Relaxed point defects in Li4Mg2GeSi3Te4S8 (P1)

Each is one defect in a periodic cell, named by the atoms that it adds and removes. Nearby atoms may have rearranged, and its site needn't be the most stable one. Unless it was free, the lattice is the bulk crystal's, which may come from another functional.

S in place of one Si atom (Ge3Li12Mg6S25Si8Te12, charge +1, atomic moments summing to 0.6 μB), loosely relaxed in r2SCAN:
66
Lattice="-8.3971 -6.4899 0.0004 -2.5108 3.2492 -12.249 3.3282 -12.9833 0.0034" pbc="T T T"
Mg -6.072 -9.851 -12.184
S -2.286 0.684 -12.105
S -4.133 -5.82 -12.011
S -5.825 -12.257 -11.875
Te -2.646 -12.343 -10.743
Li -2.708 -9.436 -10.387
Te -1.064 -5.846 -10.443
Ge -3.499 -0.071 -10.431
Te -7.625 -5.661 -10.279
Li -1.107 -2.867 -10.336
Li -7.682 -2.637 -10.349
S -3.457 -2.317 -10.298
S -6.769 -15.327 -10.245
Ge -6.988 -13.103 -10.204
S -5.087 -8.823 -10.183
Ge -5.198 -6.589 -10.245
S -8.478 -8.692 -8.173
Si -1.829 -6.644 -8.185
Li 0.66 -9.428 -8.083
S -1.725 -8.77 -8.147
Si -8.556 -6.558 -8.095
Li -4.332 -2.717 -8.053
Te -2.603 0.691 -8.073
Li -6.144 -9.423 -8.048
Te -4.196 -5.777 -7.983
S -6.805 -2.119 -7.979
S -3.613 -13.036 -7.883
Te -6.335 -12.487 -7.676
S -0.63 -5.778 -6.625
S -7.556 -5.801 -6.409
S -2.522 -12.364 -6.289
Mg -0.989 -3.328 -6.186
Mg -2.692 -9.841 -6.125
Mg -4.439 -16.379 -5.999
S -5 -9.091 -5.919
S -6.739 -15.608 -5.849
S -3.289 -2.584 -5.825
Li -1.194 -6.768 -4.255
Te 0.812 -12.376 -4.16
Si -5.986 -9.805 -4.212
Si 0.663 -9.84 -4.16
S -8.048 -9.259 -4.194
Li -8.073 -6.788 -4.217
Te -4.074 -5.866 -4.163
Si -4.301 -3.352 -4.152
S -3.016 -15.735 -4.067
Te -5.77 -12.346 -4.117
S -1.38 -9.218 -4.122
Li -3.026 -13.298 -4.038
S -7.198 -5.959 -2.061
Te -4.972 -9.119 -1.991
Te 1.749 -9.112 -1.986
Si -5.165 -6.588 -1.988
S -0.49 -5.987 -2.037
Li -0.389 -3.537 -1.967
Si -6.848 -13.067 -1.923
Si -0.133 -13.049 -1.899
S -2.187 -12.486 -1.909
Li -2.2 -10.029 -1.924
Te -3.23 -2.607 -1.934
Li -3.824 -16.498 -1.841
S 0.936 -12.279 -0.282
S -4.146 -5.852 -0.322
S -5.864 -12.326 -0.233
Mg -1.847 -6.657 -0.053
Mg -0.098 -0.161 -0.054

S in place of one Ge atom (Ge2Li12Mg6S25Si9Te12, charge +2), loosely relaxed in r2SCAN:
66
Lattice="-8.3971 -6.4899 0.0004 -2.5108 3.2492 -12.249 3.3282 -12.9833 0.0034" pbc="T T T"
Mg 0.633 -9.866 -12.242
S -4.109 -5.745 -12.028
S -2.352 0.588 -11.885
S -5.579 -12.236 -11.635
Te -3.276 -12.303 -10.573
Li -2.77 -9.273 -10.373
Te -0.993 -5.806 -10.368
Ge -5.197 -6.543 -10.289
Te -7.694 -5.794 -10.297
Li -7.767 -2.927 -10.311
Li -0.918 -2.841 -10.298
S -3.349 -2.165 -10.265
S -3.465 -0.096 -10.328
S -6.817 -15.362 -10.194
S -5.111 -8.77 -10.223
Ge -6.983 -13.151 -10.003
S -1.789 -8.728 -8.164
S -6.823 -2.215 -8.175
Si -3.775 -13.089 -8.115
S -8.422 -8.77 -8.095
Si -1.856 -6.602 -8.089
Li -6.06 -9.395 -8.031
Li 0.569 -9.436 -8.02
Si -8.465 -6.648 -8.045
Te -4.218 -5.676 -8.047
Li -4.416 -2.694 -8.008
Te -2.512 0.58 -7.982
Te -6.141 -12.358 -7.712
S -2.495 -12.236 -6.692
S -7.505 -5.813 -6.392
S -0.878 -5.824 -6.414
Mg -7.708 -3.374 -6.152
Mg -2.707 -9.835 -6.148
Mg -1.004 -3.393 -6.107
S -6.687 -15.588 -5.898
S -5.002 -9.067 -5.855
S -3.299 -2.595 -5.866
Li -2.939 -13.232 -4.37
S -3.028 -15.708 -4.166
Te 0.964 -12.352 -4.204
Si -6.012 -9.809 -4.178
Si 0.723 -9.827 -4.207
Li -7.941 -6.78 -4.182
Li -1.308 -6.797 -4.186
Si -4.322 -3.353 -4.208
Te -5.759 -12.339 -4.126
S -1.329 -9.26 -4.145
S -8.061 -9.227 -4.127
Te -4.126 -5.893 -4.139
S -2.182 -12.493 -2.084
Si -0.139 -13.085 -2.009
Te 1.779 -9.126 -1.982
S -7.217 -5.986 -1.952
S -0.451 -5.979 -1.998
Li -0.495 -3.557 -1.992
Te -3.275 -2.635 -1.995
Li -3.7 -16.513 -1.937
Si -6.807 -13.088 -1.937
Li -2.159 -10.008 -1.948
Te -5.011 -9.124 -1.943
Si -5.166 -6.589 -1.92
S 0.855 -12.361 -0.306
S -5.775 -12.422 -0.235
S -4.174 -5.844 -0.23
Mg -1.867 -6.596 -0.073
Mg -3.432 -13.002 -0.031

S in place of one Ge atom (Ge2Li12Mg6S25Si9Te12, charge +1, atomic moments summing to 0.6 μB), loosely relaxed in r2SCAN:
66
Lattice="-8.3971 -6.4899 0.0004 -2.5108 3.2492 -12.249 3.3282 -12.9833 0.0034" pbc="T T T"
Mg -5.996 -9.828 -12.232
S -2.512 0.585 -12.094
S -4.143 -5.771 -12.027
S -5.615 -12.264 -11.762
Te -3.039 -12.449 -10.608
S -3.568 -0.065 -10.47
S -3.443 -2.131 -10.378
Li -2.762 -9.382 -10.337
Ge -5.222 -6.542 -10.266
Te -7.735 -5.783 -10.257
Te -0.973 -5.791 -10.339
Li -7.747 -2.908 -10.294
Li -0.99 -2.756 -10.286
S -6.805 -15.365 -10.21
S -5.104 -8.775 -10.213
Ge -6.934 -13.133 -10.144
Si -3.619 -13.102 -8.145
S -8.436 -8.731 -8.077
S -1.761 -8.736 -8.146
Si -1.824 -6.608 -8.087
Te -4.171 -5.658 -8.06
S -6.774 -2.244 -8.135
Li 0.621 -9.479 -8.004
Li -6.083 -9.381 -8.03
Li -4.353 -2.597 -8.043
Te -6.019 -12.352 -7.86
Si -8.489 -6.593 -7.949
Te -2.491 0.62 -7.724
S -2.499 -12.265 -6.578
S -0.826 -5.827 -6.417
S -7.392 -5.817 -6.34
Mg -2.7 -9.852 -6.147
Mg -7.705 -3.395 -6.12
Mg -1.01 -3.397 -6.132
S -6.669 -15.537 -5.852
S -4.993 -9.064 -5.858
S -3.306 -2.595 -5.846
Li -2.934 -13.242 -4.295
Te 0.919 -12.353 -4.159
Si -6.004 -9.808 -4.181
Si 0.731 -9.814 -4.185
S -8.055 -9.225 -4.164
Li -7.994 -6.768 -4.186
Li -1.307 -6.816 -4.219
Si -4.336 -3.346 -4.192
S -3.04 -15.704 -4.128
Te -5.761 -12.34 -4.123
S -1.333 -9.27 -4.144
Te -4.128 -5.88 -4.136
Li -0.564 -3.58 -2.079
Si -0.146 -13.078 -1.953
S -2.192 -12.494 -2.017
Te 1.776 -9.125 -1.96
S -7.234 -5.954 -1.98
S -0.472 -6.006 -2.039
Te -3.292 -2.629 -1.99
Li -3.718 -16.484 -1.888
Si -6.819 -13.084 -1.94
Li -2.181 -10.02 -1.943
Te -5.025 -9.113 -1.938
Si -5.194 -6.581 -1.939
S 0.86 -12.353 -0.264
S -4.199 -5.848 -0.253
S -5.818 -12.39 -0.234
Mg -1.902 -6.631 -0.118
Mg -0.169 -0.144 -0.013

Te in place of one Li atom (Ge3Li11Mg6S24Si9Te13, charge +1), loosely relaxed in r2SCAN:
66
Lattice="-8.3971 -6.4899 0.0004 -2.5108 3.2492 -12.249 3.3282 -12.9833 0.0034" pbc="T T T"
Mg 0.533 -9.919 -12.133
S -4.105 -5.801 -12.017
S -2.429 0.69 -12.005
S -5.722 -12.246 -11.823
Te -2.623 -12.309 -10.292
Li -2.77 -9.366 -10.319
S -5.133 -8.836 -10.28
Ge -5.215 -6.599 -10.294
Te -7.689 -5.798 -10.325
Te -0.988 -5.815 -10.324
Li -7.718 -2.902 -10.297
Li -1.023 -2.876 -10.304
Ge -3.484 -0.139 -10.257
S -6.775 -15.335 -10.218
S -3.391 -2.366 -10.23
Ge -6.943 -13.113 -10.15
S -1.755 -8.759 -8.153
Li -6.05 -9.356 -8.077
S -8.416 -8.756 -8.131
Si -8.507 -6.631 -8.076
Si -1.828 -6.63 -8.066
Li -4.372 -2.933 -8.065
S -6.745 -2.263 -8.121
Si -3.482 -13.118 -8.048
Li 0.602 -9.411 -8.036
Te -4.234 -5.845 -8.007
Te -2.511 0.659 -7.978
Te -5.884 -12.288 -7.936
S -2.495 -12.318 -6.383
S -7.502 -5.811 -6.422
S -0.8 -5.837 -6.423
Mg -4.507 -16.394 -6.235
Mg -2.732 -9.884 -6.18
Mg -0.949 -3.406 -6.151
S -6.733 -15.504 -5.859
S -5.01 -9.053 -5.881
S -3.237 -2.565 -5.912
S -2.967 -15.692 -4.33
Li -8.101 -6.784 -4.301
Li -3.11 -13.164 -4.19
Si -6.002 -9.811 -4.206
Si 0.617 -9.725 -4.18
S -1.443 -9.198 -4.204
Li -1.346 -6.748 -4.207
Te -4.135 -5.855 -4.162
Si -4.191 -3.301 -4.22
Te -5.885 -12.349 -4.144
Te 0.893 -12.258 -4.124
S -8.044 -9.199 -4.149
Si -0.159 -13.018 -1.953
S -2.221 -12.47 -2.021
Li -2.091 -9.997 -1.96
Te -4.916 -9.195 -1.979
S -7.166 -6.249 -1.971
S -0.624 -5.812 -2.025
Te -3.219 -2.558 -1.989
Te -3.461 -16.738 -1.943
Te 1.456 -8.987 -1.916
Si -5.009 -6.685 -1.926
Si 1.391 -6.49 -1.947
Li -0.471 -3.418 -1.949
S -5.929 -12.32 -0.268
S 0.816 -12.283 -0.249
S -4.131 -5.848 -0.243
Mg -3.612 -13.064 -0.052
Mg -1.813 -6.632 -0.016

Te in place of one Li atom (Ge3Li11Mg6S24Si9Te13, charge +3), loosely relaxed in r2SCAN:
66
Lattice="-8.3971 -6.4899 0.0004 -2.5108 3.2492 -12.249 3.3282 -12.9833 0.0034" pbc="T T T"
S -4.051 -5.819 -12.059
S -5.738 -12.219 -12.017
S -2.426 0.547 -11.948
Li -2.78 -9.074 -10.357
Te -0.942 -5.944 -10.419
Te -7.688 -5.734 -10.385
Li -1.189 -2.947 -10.383
Te -7.322 -2.572 -10.355
S -6.487 -15.3 -10.321
Ge -6.801 -12.91 -10.251
Te -2.838 -12.454 -10.294
Ge -5.114 -6.54 -10.286
S -5.183 -8.762 -10.235
S -3.647 -2.435 -10.229
Ge -3.595 -0.191 -10.245
S -8.535 -8.66 -8.254
S -1.698 -8.758 -8.143
Si -1.773 -6.628 -8.101
Li 0.665 -9.395 -7.974
Li -6.14 -9.267 -8.027
Si -8.63 -6.554 -8.044
Te -4.186 -5.816 -7.988
Te -2.647 0.689 -7.967
Si -3.561 -13.01 -7.878
Te -5.995 -12.306 -7.868
Li -4.365 -2.937 -7.925
S -6.781 -2.189 -7.734
S -0.795 -5.754 -6.479
S -2.433 -12.191 -6.359
S -7.519 -5.829 -6.439
Mg -1.052 -3.326 -6.197
Mg -2.714 -9.763 -6.105
S -5.022 -9.011 -5.889
Mg -4.508 -16.461 -5.828
S -6.738 -15.549 -5.819
S -3.326 -2.511 -5.814
Si -6.034 -9.826 -4.251
Li -1.24 -6.734 -4.269
Te -4.119 -5.834 -4.25
S -8.082 -9.257 -4.219
Li -8.123 -6.821 -4.247
Li -2.914 -13.217 -4.143
Te -5.733 -12.339 -4.137
Te 0.871 -12.308 -4.108
Si 0.638 -9.779 -4.136
S -1.396 -9.16 -4.112
Si -4.314 -3.294 -4.138
S -3.027 -15.678 -4.028
Si -5.275 -6.65 -2.173
S -7.273 -5.97 -2.065
S -0.467 -5.913 -2.092
Si -6.834 -13.034 -1.959
S -2.144 -12.43 -1.952
Li -2.221 -10 -1.976
Te -5.066 -9.141 -1.994
Li -0.449 -3.492 -1.995
Li -3.925 -16.481 -1.905
Si -0.114 -13.053 -1.894
Te 1.702 -9.083 -1.938
Te -3.226 -2.595 -1.942
S -4.074 -5.797 -0.603
S 0.936 -12.412 -0.183
S -5.881 -12.303 -0.237
Mg -1.725 -6.679 -0.166
Mg -0.132 -0.317 -0.115
Mg -3.562 -13.052 -0.042

Te in place of one Li atom (Ge3Li11Mg6S24Si9Te13, charge -1), loosely relaxed in r2SCAN:
66
Lattice="-8.3971 -6.4899 0.0004 -2.5108 3.2492 -12.249 3.3282 -12.9833 0.0034" pbc="T T T"
S -4.104 -5.714 -12.018
S -2.429 0.688 -11.977
S -5.615 -12.059 -11.235
Li -2.805 -9.408 -10.4
S -5.163 -8.823 -10.428
Te -2.636 -12.358 -10.341
Ge -5.211 -6.601 -10.334
Te -1.029 -5.854 -10.292
Te -7.697 -5.813 -10.325
Li -7.79 -2.904 -10.296
Li -1.033 -2.923 -10.283
S -6.837 -15.396 -10.168
S -3.397 -2.385 -10.243
Ge -3.486 -0.146 -10.237
Ge -6.994 -13.183 -9.92
Li -6.031 -9.461 -8.199
S -1.799 -8.81 -8.208
Si -3.511 -13.148 -8.063
S -8.392 -8.784 -8.128
Si -8.483 -6.652 -8.064
Si -1.899 -6.681 -8.078
Li -4.395 -2.976 -8.085
S -6.763 -2.297 -8.142
Li 0.562 -9.525 -8.038
Te -4.302 -5.899 -7.985
Te -2.498 0.591 -7.951
Te -5.912 -12.384 -7.702
S -2.452 -12.346 -6.435
S -0.836 -5.894 -6.445
S -7.492 -5.843 -6.402
Mg -2.766 -9.933 -6.241
Mg -0.972 -3.455 -6.168
Mg -7.749 -3.415 -6.163
S -3.256 -2.638 -5.956
S -6.703 -15.539 -5.941
S -5.036 -9.128 -5.942
S -2.988 -15.634 -4.3
Si 0.605 -9.741 -4.288
S -1.442 -9.166 -4.344
Li -2.965 -13.197 -4.169
Te 0.935 -12.26 -4.18
Si -5.977 -9.868 -4.221
S -8.031 -9.307 -4.186
Li -8.035 -6.857 -4.246
Li -1.418 -6.722 -4.203
Si -4.284 -3.281 -4.244
Te -5.809 -12.407 -4.081
Te -4.163 -5.82 -4.119
S -2.084 -12.218 -2.088
Te -4.848 -9.148 -2.059
S -7.283 -6.261 -2.055
Te -3.123 -2.496 -2.113
Si -0.1 -12.954 -1.988
Li -1.909 -9.809 -2.02
Te 1.381 -9.099 -1.997
S -0.611 -5.853 -2.021
Si -5.229 -6.626 -1.935
Si 1.398 -6.568 -1.922
Li -0.387 -3.413 -1.941
Te -3.379 -15.72 -1.379
Mg -3.589 -13.133 -0.3
S 0.882 -12.317 -0.25
S -5.946 -12.407 -0.234
S -4.256 -5.865 -0.238
Mg -1.917 -6.564 -0.025
Mg -0.159 -0.149 -0.011

Te in place of one Li atom (Ge3Li11Mg6S24Si9Te13, charge -3), loosely relaxed in r2SCAN:
66
Lattice="-8.3971 -6.4899 0.0004 -2.5108 3.2492 -12.249 3.3282 -12.9833 0.0034" pbc="T T T"
S -4.175 -5.866 -12.197
S -2.415 0.493 -12.244
S -5.861 -12.347 -12.141
S 0.664 -9.182 -10.386
S -4.829 -8.953 -10.359
Ge -5.092 -6.739 -10.388
Ge -3.461 -0.14 -10.401
Li -2.327 -9.286 -10.292
Te -7.495 -5.795 -10.332
Li -0.967 -2.887 -10.26
S -3.353 -2.383 -10.318
Te -2.564 -12.208 -10.227
Te -1.156 -5.649 -10.21
Ge -6.801 -13.186 -10.142
Te -5.391 -15.568 -9.398
Li -5.756 -9.2 -8.065
S -8.23 -8.739 -8.102
Si -8.399 -6.61 -8.126
Li -4.238 -2.971 -8.139
Te -2.437 0.552 -8.107
Li 0.507 -9.499 -7.994
Si -1.87 -6.508 -8.011
Te -4.352 -5.873 -8.011
Si -3.28 -12.847 -7.85
S -1.833 -8.645 -7.927
S -6.42 -2 -7.863
Te -5.546 -11.937 -7.71
Mg -4.581 -16.256 -6.375
S -7.606 -5.714 -6.391
S -0.83 -5.753 -6.331
S -2.129 -12.126 -6.236
Mg -0.956 -3.342 -6.176
Mg -2.766 -9.8 -5.987
S -3.269 -2.541 -5.93
S -6.835 -15.48 -5.82
S -5.014 -8.861 -5.688
S -3.092 -15.747 -4.279
Li -3.056 -13.28 -4.304
Si -4.362 -3.298 -4.301
Te -5.875 -12.32 -4.156
Te 0.909 -12.266 -4.187
Li -8.031 -6.735 -4.245
Li -1.298 -6.721 -4.17
Te -4.086 -5.82 -4.246
Si -6.06 -9.768 -4.132
Si 0.656 -9.73 -4.092
S -8.123 -9.191 -4.12
S -1.396 -9.149 -4.001
Si -0.237 -13.053 -2.073
S -2.287 -12.49 -2.114
S -7.171 -5.953 -2.116
Li -0.689 -3.62 -2.057
Te -3.379 -2.601 -2.073
Li -3.812 -16.462 -2.007
Li -2.356 -10.078 -1.983
Si -5.113 -6.535 -2.015
S -0.481 -6.024 -1.97
Si -6.804 -13.028 -1.882
Te -5.034 -9.086 -1.93
Te 1.805 -9.078 -1.929
S 0.85 -12.397 -0.438
S -4.121 -5.807 -0.366
Mg -0.194 -0.374 -0.296
S -5.769 -12.299 -0.215
Mg -3.482 -13.255 -0.026
Mg -1.882 -6.708 -0.022

Te in place of one Li atom (Ge3Li11Mg6S24Si9Te13, charge +2, atomic moments summing to 0.6 μB), relaxed in r2SCAN:
66
Lattice="-8.3971 -6.4899 0.0004 -2.5108 3.2492 -12.249 3.3282 -12.9833 0.0034" pbc="T T T"
S -5.749 -12.284 -12.012
S -4.112 -5.822 -12.035
S -2.393 0.613 -12.007
Te -7.68 -5.93 -10.381
Te -1.019 -5.855 -10.37
S -6.782 -15.286 -10.278
Ge -6.9 -12.914 -10.272
Te -2.66 -12.246 -10.27
Li -2.707 -9.239 -10.332
Ge -5.149 -6.635 -10.276
Li -1.12 -2.903 -10.339
Te -7.623 -2.455 -10.332
Ge -3.516 -0.125 -10.266
S -5.089 -8.861 -10.231
S -3.536 -2.363 -10.239
S -8.484 -8.757 -8.158
S -1.709 -8.748 -8.122
Si -8.542 -6.637 -8.061
Si -1.801 -6.62 -8.068
Si -3.482 -12.948 -7.953
Li -6.097 -9.357 -8.045
Te -4.218 -5.836 -7.989
Li -4.336 -2.943 -8.008
Te -2.539 0.664 -7.99
Te -5.946 -12.297 -7.928
Li 0.621 -9.44 -7.942
S -6.741 -2.146 -7.844
S -7.482 -5.834 -6.444
S -0.786 -5.787 -6.444
S -2.451 -12.191 -6.327
Mg -2.711 -9.763 -6.086
Mg -1.04 -3.367 -6.141
Mg -4.476 -16.448 -5.94
S -5.033 -9.033 -5.87
S -3.323 -2.53 -5.857
S -6.711 -15.533 -5.832
Li -8.096 -6.799 -4.256
Li -3.001 -13.218 -4.151
Si -6.042 -9.815 -4.213
Si 0.662 -9.777 -4.154
S -8.09 -9.239 -4.161
Li -1.265 -6.721 -4.218
Te -4.114 -5.82 -4.246
Si -4.322 -3.282 -4.177
S -3.042 -15.681 -4.093
Te -5.791 -12.338 -4.13
Te 0.874 -12.308 -4.143
S -1.371 -9.154 -4.106
Si -5.237 -6.609 -2.135
S -7.251 -5.95 -2.073
S -2.176 -12.428 -1.983
Li -2.203 -9.991 -1.957
Te -5.026 -9.109 -1.993
Te 1.721 -9.082 -1.959
S -0.486 -5.945 -2.017
Li -0.496 -3.516 -1.969
Te -3.27 -2.58 -1.967
Li -3.918 -16.464 -1.937
Si -6.842 -13.039 -1.928
Si -0.14 -13.034 -1.937
S -4.088 -5.744 -0.56
S -5.841 -12.333 -0.225
S 0.905 -12.347 -0.246
Mg -0.178 -0.27 -0.157
Mg -1.789 -6.673 -0.076
Mg -3.522 -13.107 -0.029

Te in place of one Li atom (Ge3Li11Mg6S24Si9Te13, charge -2, atomic moments summing to 0.6 μB), loosely relaxed in r2SCAN:
66
Lattice="-8.3971 -6.4899 0.0004 -2.5108 3.2492 -12.249 3.3282 -12.9833 0.0034" pbc="T T T"
S -4.047 -5.819 -12.137
S -5.747 -12.235 -12.037
S 0.302 -9.537 -10.354
Ge -5.066 -6.631 -10.357
Ge -3.418 -0.16 -10.404
Te -2.522 -12.226 -10.26
Li -2.302 -9.221 -10.289
S -4.832 -8.849 -10.347
Li -0.988 -2.937 -10.273
S -3.364 -2.402 -10.29
Te -0.934 -5.779 -10.173
Te -7.462 -5.596 -10.249
Ge -6.658 -13.068 -10.142
Te -5.8 -15.599 -9.69
S -8.216 -8.712 -8.159
Li -5.776 -9.156 -8.104
Si -8.393 -6.58 -8.115
Li -4.311 -2.887 -8.119
Te -2.442 0.511 -8.071
Si -3.342 -12.933 -7.959
Te -4.221 -5.771 -8.018
S -6.579 -2.065 -7.986
Te -5.645 -11.95 -7.915
Li 0.43 -9.604 -7.925
S -1.846 -8.644 -7.862
Si -1.794 -6.525 -7.949
S -7.556 -5.728 -6.38
S -2.304 -12.164 -6.292
S -0.75 -5.708 -6.315
Mg -4.469 -16.269 -6.228
Mg -0.939 -3.289 -6.196
Mg -2.733 -9.797 -5.921
S -3.283 -2.562 -5.913
S -6.773 -15.501 -5.835
S -5.016 -8.968 -5.743
Li -3.104 -13.284 -4.292
Te 0.879 -12.298 -4.256
Si -4.348 -3.342 -4.281
S -3.071 -15.741 -4.21
Li -8.042 -6.692 -4.206
Li -1.299 -6.713 -4.183
Te -4.113 -5.869 -4.243
Te -5.862 -12.315 -4.148
Si -6.059 -9.771 -4.127
Si 0.703 -9.761 -4.116
S -8.108 -9.158 -4.12
S -1.339 -9.151 -3.988
Si -0.267 -13.053 -2.12
S -2.311 -12.464 -2.142
Li -0.687 -3.63 -2.073
Te -3.39 -2.597 -2.074
Si -5.109 -6.523 -1.974
S -0.471 -6.029 -1.993
S -7.172 -5.94 -2.039
Li -3.773 -16.464 -1.906
Si -6.804 -13.037 -1.894
Li -2.273 -10.035 -1.931
Te -5.009 -9.065 -1.941
Te 1.825 -9.083 -1.938
S 0.818 -12.384 -0.504
S -4.104 -5.803 -0.327
Mg -0.268 -0.466 -0.338
S -5.793 -12.307 -0.212
Mg -3.466 -13.126 -0.018
Mg -1.858 -6.676 -0.03
S 0.154 -2.833 -0.002

Te in place of one Mg atom (Ge3Li12Mg5S24Si9Te13, charge +2), loosely relaxed in r2SCAN:
66
Lattice="-8.3971 -6.4899 0.0004 -2.5108 3.2492 -12.249 3.3282 -12.9833 0.0034" pbc="T T T"
S -5.778 -12.263 -12.016
S -4.118 -5.828 -11.999
S -2.48 0.887 -11.977
Te -2.748 -12.368 -10.353
Te -1.062 -5.807 -10.373
Li -7.689 -2.938 -10.381
S -6.884 -15.314 -10.31
Ge -6.97 -12.952 -10.321
Ge -5.231 -6.612 -10.271
Te -7.711 -5.803 -10.311
Li -0.979 -2.846 -10.307
S -3.336 -2.235 -10.292
S -5.22 -8.846 -10.212
Ge -3.592 -0.045 -10.104
Li -2.955 -9.55 -10.025
S -6.756 -2.327 -8.169
Si -3.542 -13.189 -8.08
S -1.746 -8.751 -8.099
S -8.476 -8.744 -8.11
Si -8.511 -6.624 -8.05
Si -1.848 -6.618 -8.078
Li -4.341 -2.905 -8.08
Te -5.993 -12.472 -7.962
Li -6.132 -9.389 -8.003
Te -4.25 -5.82 -7.998
Li 0.59 -9.349 -7.94
Te -2.515 0.745 -7.912
S -2.517 -12.328 -6.474
S -0.779 -5.805 -6.477
S -7.509 -5.835 -6.395
Mg -2.703 -9.89 -6.107
Mg -7.689 -3.413 -6.143
Mg -1.013 -3.386 -6.128
S -4.998 -9.083 -5.877
S -3.279 -2.514 -5.895
S -6.654 -15.602 -5.824
Li -3.027 -13.276 -4.278
Li -7.926 -6.845 -4.252
Li -1.147 -6.793 -4.252
S -3 -15.717 -4.196
Si -5.994 -9.825 -4.194
Te -3.929 -5.822 -4.213
Si -4.28 -3.299 -4.243
Te -5.802 -12.36 -4.137
Si 0.729 -9.814 -4.137
S -8.05 -9.25 -4.145
S -1.319 -9.252 -4.136
Te 1.006 -12.35 -3.954
S -6.946 -5.893 -2.209
S -2.295 -12.442 -2.06
Li -3.779 -16.409 -2.001
Li -2.192 -9.979 -1.951
Te -4.945 -9.099 -1.991
Te 1.778 -9.082 -1.953
Si -4.94 -6.567 -2.019
S -0.489 -5.969 -2.005
Li -0.54 -3.522 -2.026
Te -3.337 -2.606 -1.964
Si -0.291 -13.076 -1.915
Si -6.841 -13.035 -1.92
S -4.071 -5.833 -0.268
Te 2.95 -12.971 -0.164
S -5.857 -12.267 -0.247
Mg -3.577 -13.089 -0.034
S 0.422 -12.347 -0.021
Mg -1.795 -6.655 -0.015

Te in place of one Mg atom (Ge3Li12Mg5S24Si9Te13, charge +1, atomic moments summing to 0.6 μB), loosely relaxed in r2SCAN:
66
Lattice="-8.3971 -6.4899 0.0004 -2.5108 3.2492 -12.249 3.3282 -12.9833 0.0034" pbc="T T T"
Mg -4.307 -3.433 -12.242
S -5.782 -12.232 -11.972
S -4.1 -5.85 -12.034
S -2.513 0.563 -12.041
Li -7.716 -2.814 -10.366
Ge -6.885 -13.065 -10.257
Te -2.697 -12.36 -10.315
Ge -5.199 -6.601 -10.286
Te -7.667 -5.752 -10.304
Te -0.976 -5.823 -10.332
Li -0.997 -2.91 -10.272
S -6.761 -15.281 -10.224
S -5.161 -8.832 -10.228
S -3.372 -2.358 -10.214
Li -2.858 -9.502 -10.075
Ge -3.563 -0.147 -10.131
Li 0.633 -9.325 -8.051
S -8.434 -8.73 -8.112
S -1.739 -8.74 -8.066
Si -8.488 -6.606 -8.063
Si -1.812 -6.607 -8.064
S -6.761 -2.272 -8.121
Si -3.514 -13.132 -8.028
Li -6.075 -9.357 -8.018
Te -4.226 -5.826 -8
Li -4.388 -2.929 -8.041
Te -2.494 0.733 -7.959
Te -5.911 -12.318 -7.949
S -2.471 -12.3 -6.412
S -7.514 -5.811 -6.39
S -0.773 -5.787 -6.441
Mg -2.699 -9.871 -6.079
Mg -7.732 -3.391 -6.146
Mg -1.009 -3.365 -6.139
S -6.698 -15.581 -5.851
S -3.285 -2.502 -5.904
S -5.004 -9.065 -5.843
Li -3.096 -13.273 -4.271
Si -4.302 -3.295 -4.264
S -3.023 -15.717 -4.207
Si -6.017 -9.803 -4.168
Li -7.924 -6.809 -4.241
Li -1.156 -6.772 -4.239
Te -3.927 -5.811 -4.208
Te -5.847 -12.339 -4.133
Si 0.715 -9.789 -4.144
S -8.075 -9.224 -4.132
S -1.333 -9.22 -4.103
Te 0.941 -12.328 -4.016
S -6.949 -5.805 -2.24
S -2.361 -12.436 -2.067
Si -0.354 -13.071 -1.972
Li -2.248 -9.976 -1.952
Te -4.982 -9.072 -1.956
Te 1.791 -9.087 -1.953
Si -4.973 -6.529 -2.02
S -0.505 -6.008 -1.989
Li -0.636 -3.578 -2.043
Te -3.409 -2.609 -1.976
Li -3.722 -16.369 -1.938
Si -6.848 -13.039 -1.902
Te -0.491 -0.334 -0.479
S -4.057 -5.83 -0.277
S -5.886 -12.257 -0.22
S 0.493 -12.377 -0.128
Mg -3.604 -13.091 -0.001

Te in place of one Si atom (Ge3Li12Mg6S24Si8Te13, charge +2), loosely relaxed in r2SCAN:
66
Lattice="-8.3971 -6.4899 0.0004 -2.5108 3.2492 -12.249 3.3282 -12.9833 0.0034" pbc="T T T"
Mg -6.067 -9.855 -12.175
S -2.313 0.693 -12.077
S -4.171 -5.81 -12.012
S -5.834 -12.259 -11.763
Te -2.608 -12.339 -10.726
Te -1.207 -5.89 -10.529
Li -2.699 -9.33 -10.384
Li -7.765 -2.873 -10.379
Ge -3.426 -0.117 -10.372
Ge -5.22 -6.607 -10.253
Te -7.669 -5.773 -10.333
Li -1.087 -2.911 -10.349
S -3.434 -2.345 -10.283
S -6.818 -15.316 -10.213
Ge -7.141 -13.107 -10.207
S -5.077 -8.837 -10.174
Si -1.909 -6.662 -8.25
S -8.488 -8.717 -8.18
Te -3.681 -12.953 -8.134
Li 0.652 -9.435 -8.054
S -1.729 -8.769 -8.132
Si -8.542 -6.587 -8.104
S -6.76 -2.341 -8.094
Li -6.15 -9.341 -8.027
Te -4.263 -5.815 -7.954
Li -4.292 -2.843 -8.043
Te -2.563 0.686 -8.048
Te -6.64 -12.396 -7.627
S -0.682 -5.743 -6.699
S -7.528 -5.836 -6.428
S -2.323 -12.26 -6.339
Mg -0.984 -3.262 -6.159
Mg -2.65 -9.788 -6.059
Mg -7.737 -3.434 -6.017
S -6.699 -15.594 -5.857
S -4.977 -9.108 -5.916
S -3.287 -2.569 -5.797
Te 0.828 -12.334 -4.157
Si -5.975 -9.803 -4.209
S -8.033 -9.242 -4.181
Li -8.057 -6.776 -4.205
Li -1.161 -6.721 -4.222
Te -4.061 -5.86 -4.155
S -3.01 -15.727 -4.066
Li -2.981 -13.268 -4.1
Te -5.756 -12.339 -4.113
Si 0.705 -9.8 -4.15
S -1.328 -9.154 -4.086
Si -4.302 -3.35 -4.134
Te -4.969 -9.113 -1.99
Te 1.799 -9.093 -1.971
Si -5.16 -6.581 -1.97
S -0.472 -5.973 -2.009
S -7.19 -5.944 -2.046
Li -0.345 -3.539 -1.965
Si -6.829 -13.053 -1.91
Si -0.137 -13.038 -1.915
S -2.192 -12.5 -1.917
Li -2.197 -10.034 -1.931
Te -3.173 -2.587 -1.931
Li -3.787 -16.477 -1.805
S 0.926 -12.304 -0.278
S -4.161 -5.826 -0.298
S -5.844 -12.314 -0.223
Mg -1.863 -6.644 -0.054
Mg -0.098 -0.142 -0.049
